Relaxed point defects in LiScO2 (I41/amd)

Each is one defect in a periodic cell, named by the atoms that it adds and removes. Nearby atoms may have rearranged, and its site needn't be the most stable one. Unless it was free, the lattice is the bulk crystal's, which may come from another functional.

O in place of one Sc atom (Li24O49Sc23, charge -5), loosely relaxed in r2SCAN+rVV10:
96
Lattice="6.2669 6.2669 4.5969 6.2669 -6.2669 -4.5969 -4.1779 4.1779 -9.1938" pbc="T T T"
O 2.109 -1.02 -12.761
O 4.436 -1.155 -10.831
Li 3.977 -2.838 -10.211
Li 0.069 0.975 -10.248
O 2.022 1.11 -10.211
Li 3.711 0.263 -10.003
O 3.034 -1.028 -8.785
O 6.323 -1.056 -8.302
O -2.106 3.141 -8.32
O 6.276 3.14 -8.177
O 2.107 3.189 -8.222
Sc 2.132 5.299 -8.221
Sc 2.059 0.55 -8.134
Sc 6.284 1.047 -8.06
Li 0.06 3.117 -8.113
Li 4.138 3.112 -8.083
Sc -2.114 5.228 -8.122
O 0.065 5.284 -8.096
O -0.052 1.104 -8
O 4.232 -3.202 -7.866
Sc 6.368 5.229 -7.913
O 4.213 5.263 -7.927
O 4.214 1.095 -7.849
Li 4.473 -1.089 -7.734
Li 8.368 3.269 -7.686
O 1.158 -1.16 -7.261
Li 2.084 3.063 -6.151
O 2.105 5.276 -6.089
O 6.282 -3.108 -6.015
O 2.107 1.014 -5.974
Sc 0.01 0.971 -5.856
O 6.258 0.97 -5.941
Sc 0.067 5.23 -5.868
O 6.15 5.234 -5.867
Sc 4.212 -3.204 -5.764
Sc 4.172 1.072 -5.785
Sc 4.132 5.241 -5.829
Li 2.172 -1.04 -5.657
Sc 8.344 1.092 -5.672
O 0.104 3.102 -5.657
Li 6.341 3.218 -5.656
Li 2.092 7.343 -5.741
O 4.22 -1.061 -5.616
Li 6.297 -1.057 -5.577
O 4.111 3.138 -5.636
O 8.305 3.069 -5.64
O 4.118 7.325 -5.59
O 0.111 7.315 -5.548
Li 6.043 5.22 -3.842
O 8.374 -3.126 -3.701
O 0.037 1.047 -3.691
O 4.119 1.022 -3.664
O 4.096 5.226 -3.658
O 4.202 -3.127 -3.627
O 8.387 1.031 -3.59
Sc 0.03 3.098 -3.556
Sc 8.402 3.578 -3.608
Sc 4.21 -1.053 -3.457
Li 10.402 1.079 -3.468
O 6.2 3.032 -3.473
Sc 4.144 3.106 -3.522
Sc 4.138 7.361 -3.471
O 2.094 -1.056 -3.354
Sc 8.364 -1.053 -3.418
Li 2.08 1.029 -3.405
Li 2.073 5.233 -3.367
O 6.275 -1.045 -3.292
Li 6.336 1.086 -3.284
O 2.084 3.136 -3.276
O 2.082 7.299 -3.252
Li 6.293 -3.248 -3.08
O 4.173 -1.018 -1.361
Li 8.357 1.105 -1.362
O 4.183 3.159 -1.408
Sc 6.353 3.376 -1.374
O 4.164 7.329 -1.373
O 8.358 -0.944 -1.318
O 8.418 3.112 -1.271
Li 4.081 5.243 -1.259
Sc 2.085 -1.052 -1.201
Sc 2.069 3.134 -1.179
Sc 6.295 -1.094 -1.088
Sc 10.419 -1.054 -1.102
O 2.112 1.043 -1.115
Li 4.233 1.098 -1.096
O 6.286 1.117 -1.131
Li -0.012 1.019 -0.953
O 10.472 1.029 -0.965
O 2.091 5.214 -0.983
O 5.892 5.277 -0.767
O 6.311 3.184 0.847
Li 8.368 3.121 0.906
Li 4.203 3.139 0.968
Sc 6.217 5.234 1.177
O 4.146 5.196 1.408
O 6.264 5.225 3.252

O in place of one Sc atom (Li24O49Sc23, charge -4, atomic moments summing to 0.9 μB), loosely relaxed in r2SCAN+rVV10:
96
Lattice="6.2669 6.2669 4.5969 6.2669 -6.2669 -4.5969 -4.1779 4.1779 -9.1938" pbc="T T T"
O 2.098 -1.023 -12.763
O 4.377 -1.16 -10.743
Li 0.064 0.979 -10.321
O 2.018 1.151 -10.244
Li 3.747 0.392 -10.06
O 2.943 -1.007 -8.839
O 6.298 -1.055 -8.278
O -2.12 3.132 -8.285
Sc 2.069 0.788 -8.178
O 2.103 3.138 -8.229
O 6.279 3.139 -8.196
Sc 2.116 5.246 -8.152
Sc 6.286 1.045 -8.056
Li 0.02 3.134 -8.122
Li 4.164 3.13 -8.11
Sc -2.136 5.223 -8.07
O -0.043 1.13 -7.978
O 0.046 5.248 -8.037
O 4.208 -3.191 -7.859
O 4.203 1.108 -7.865
O 4.196 5.242 -7.917
Sc 6.362 5.228 -7.925
Li 4.406 -1.074 -7.746
Li 8.359 3.255 -7.694
O 1.428 -1.044 -7.451
Li 2.084 3.094 -6.061
O 6.271 -3.113 -5.997
O 2.101 1.084 -5.966
O 2.095 5.232 -6.049
O 6.254 0.979 -5.937
O 6.158 5.232 -5.884
Sc 4.19 -3.191 -5.75
Sc 0.017 1.019 -5.841
Sc 4.166 1.078 -5.778
Sc 0.035 5.224 -5.837
Sc 4.146 5.235 -5.807
Li 2.084 7.333 -5.765
Li 2.095 -1.032 -5.698
Sc 8.346 1.048 -5.698
O 8.323 3.035 -5.654
Li 6.341 3.22 -5.713
Li -2.208 3.285 -5.737
O 4.19 -1.052 -5.622
Li 6.278 -1.06 -5.611
O 0.064 3.113 -5.629
O 4.143 3.14 -5.603
O 0.091 7.312 -5.557
O 4.117 7.327 -5.585
Li 6.13 5.232 -3.84
O 8.363 -3.127 -3.671
O 0.019 1.045 -3.696
O 4.141 1.04 -3.662
O 4.129 5.222 -3.651
O 4.182 -3.126 -3.617
O 8.379 1.054 -3.602
Sc 8.399 3.447 -3.642
Sc 4.194 -1.042 -3.467
Li 10.412 1.073 -3.46
Sc 0.016 3.109 -3.52
Sc 4.164 3.125 -3.491
Sc 4.147 7.333 -3.465
Sc 8.36 -1.045 -3.433
Li 2.083 1.047 -3.399
Li 6.32 1.079 -3.376
O 6.238 3.074 -3.393
Li 2.076 5.22 -3.362
O 2.089 -1.048 -3.333
O 6.27 -1.025 -3.307
O 2.089 3.136 -3.269
O 2.084 7.281 -3.257
Li 6.277 -3.229 -3.116
O 4.159 -1.005 -1.362
O 4.18 3.147 -1.369
O 4.179 7.295 -1.359
O 8.361 -0.945 -1.333
Li 8.385 1.089 -1.332
O 8.385 3.107 -1.294
Sc 6.314 3.207 -1.274
Sc 2.072 -1.045 -1.188
Sc 2.068 3.122 -1.162
Li 4.161 5.227 -1.205
Sc 6.282 -1.051 -1.138
Sc 10.431 -1.051 -1.13
O 2.106 1.04 -1.073
Li 4.183 1.065 -1.077
O 6.266 1.099 -1.074
Li -0.02 1.026 -0.953
O 10.452 1.032 -0.974
O 2.091 5.196 -0.981
O 6.116 5.235 -0.883
O 6.284 3.149 0.894
Li 4.178 3.12 1.042
Li 8.366 3.108 0.968
Sc 6.234 5.231 1.142
O 4.161 5.208 1.344
O 6.262 5.225 3.223
